Relaxed structures from a DFT study of one Ni atom on free-standing monolayer 1H-MoS2 with two neighbouring empty S columns

They can include metastable forms and reference structures, such as a clean host or a free molecule. Learned potentials proposed many of the starting structures, and made any amorphous part.

A slab (Mo27NiS50, net moment 2 μB), relaxed in r2SCAN+rVV10:
78
Lattice="14.2758 8.2421 0 -14.2758 8.2421 0 0 0 17" pbc="T T F"
S 12.123 7 6.838
S 2.139 1.257 6.902
S -2.34 4.031 6.887
S 0.739 3.988 6.902
S -5.551 4.12 6.898
S 3.933 4.069 6.907
S -0.797 6.84 6.9
S 2.372 6.825 6.9
S -10.455 6.886 6.918
S -7.181 6.878 6.908
S -3.969 6.858 6.899
S 5.568 6.857 6.903
S 8.803 6.898 6.905
S -8.79 9.608 6.911
S -5.556 9.628 6.906
S -2.368 9.632 6.896
S 0.795 9.612 6.892
S 3.968 9.613 6.895
S 7.172 9.617 6.898
S 10.439 9.632 6.886
S -7.125 12.367 6.905
S -3.9 12.414 6.904
S -0.735 12.435 6.868
S 2.349 12.423 6.878
S 5.531 12.373 6.906
Mo -2.224 2.212 8.429
Mo -3.954 5.008 8.446
Mo -0.797 4.978 8.448
Mo 8.769 5.062 8.448
Mo -2.377 7.783 8.448
Mo 0.791 7.767 8.447
Mo 3.965 7.769 8.449
Mo 7.18 7.786 8.45
Mo 10.442 7.829 8.439
Mo 13.549 7.994 8.37
Mo 2.372 10.547 8.439
Mo 5.561 10.529 8.45
Mo 8.774 10.533 8.447
Mo -3.944 10.562 8.449
Mo -0.773 10.562 8.441
Mo -2.264 13.364 8.435
Mo 0.787 13.379 8.424
Mo 0.59 2.176 8.456
Mo 3.867 2.238 8.458
Mo -7.15 5.039 8.454
Mo 2.352 4.975 8.453
Mo 5.544 5.016 8.452
Mo -12.088 7.716 8.478
Mo -8.793 7.787 8.462
Mo -5.564 7.784 8.454
Mo -7.162 10.53 8.455
Mo 3.919 13.299 8.456
S 2.161 1.263 10.022
S -2.342 4.016 9.992
S 0.735 3.994 10.007
S -5.544 4.117 10
S 3.936 4.074 9.999
S -0.796 6.841 9.996
S 2.37 6.83 9.999
S -10.446 6.882 10.014
S -7.173 6.876 10.005
S -3.964 6.854 10
S 5.568 6.86 9.997
S 8.815 6.901 9.987
S -8.786 9.612 10.003
S -5.551 9.63 10
S -2.362 9.636 9.998
S 0.796 9.616 9.992
S 3.96 9.616 9.996
S 7.175 9.618 10
S 10.451 9.629 9.992
S -7.12 12.371 9.998
S -3.889 12.424 9.984
S 2.315 12.421 9.989
S 5.532 12.367 10.002
S -0.721 12.459 9.998
S -2.065 15.29 10.003
Ni 0.424 15.149 10.162

A slab (Mo27NiS50, net moment 2 μB), relaxed in r2SCAN+rVV10:
78
Lattice="14.2758 8.2421 0 -14.2758 8.2421 0 0 0 17" pbc="T T F"
S -2.153 15.238 6.838
S 0.735 3.984 6.919
S -5.555 4.122 6.892
S -2.344 4.063 6.877
S 3.925 4.065 6.912
S 7.146 4.128 6.905
S -0.796 6.843 6.905
S 2.365 6.824 6.908
S -10.454 6.886 6.902
S -7.181 6.881 6.9
S -3.969 6.87 6.895
S 5.558 6.856 6.906
S 8.799 6.897 6.904
S -12.119 9.464 6.902
S -8.787 9.611 6.908
S -5.555 9.634 6.903
S -2.363 9.642 6.897
S 0.791 9.615 6.898
S 3.953 9.616 6.899
S 7.156 9.615 6.896
S 10.4 9.628 6.868
S -3.902 12.414 6.905
S 2.32 12.44 6.887
S 5.524 12.372 6.899
S -0.716 12.464 6.886
Mo -2.297 2.232 8.424
Mo -7.155 5.041 8.447
Mo -3.957 5.02 8.439
Mo 8.767 5.061 8.448
Mo -5.567 7.789 8.448
Mo -2.378 7.791 8.449
Mo 7.173 7.785 8.449
Mo 10.441 7.84 8.435
Mo 5.55 10.531 8.448
Mo 8.759 10.531 8.441
Mo -0.768 10.572 8.447
Mo 2.358 10.554 8.446
Mo 3.911 13.302 8.448
Mo -2.276 13.368 8.439
Mo 0.803 13.449 8.429
Mo -0.579 15.977 8.37
Mo 0.637 2.155 8.478
Mo -0.801 4.984 8.456
Mo 2.345 4.973 8.462
Mo 5.537 5.014 8.455
Mo -12.098 7.663 8.456
Mo -8.793 7.789 8.453
Mo 0.787 7.771 8.454
Mo 3.958 7.771 8.454
Mo -10.405 10.47 8.458
Mo -7.161 10.533 8.452
Mo -3.944 10.565 8.45
S -2.363 4.034 9.988
S 0.736 3.994 10.014
S -5.551 4.121 9.991
S 3.929 4.067 10.004
S 7.152 4.13 9.998
S -0.801 6.847 10.002
S 2.367 6.831 10.005
S -10.451 6.879 10.007
S -7.177 6.877 9.998
S -3.97 6.861 9.996
S 5.563 6.86 10
S 8.814 6.902 9.984
S 12.209 7.048 10.002
S -12.103 9.48 10.022
S -8.782 9.611 9.999
S -5.552 9.632 9.997
S -2.361 9.644 10
S 0.793 9.622 10
S 3.952 9.622 9.999
S 7.163 9.619 9.998
S 10.428 9.628 9.998
S -3.893 12.423 9.987
S 2.306 12.445 9.992
S 5.525 12.372 9.996
S -0.713 12.476 9.992
Ni -0.948 1.031 10.162
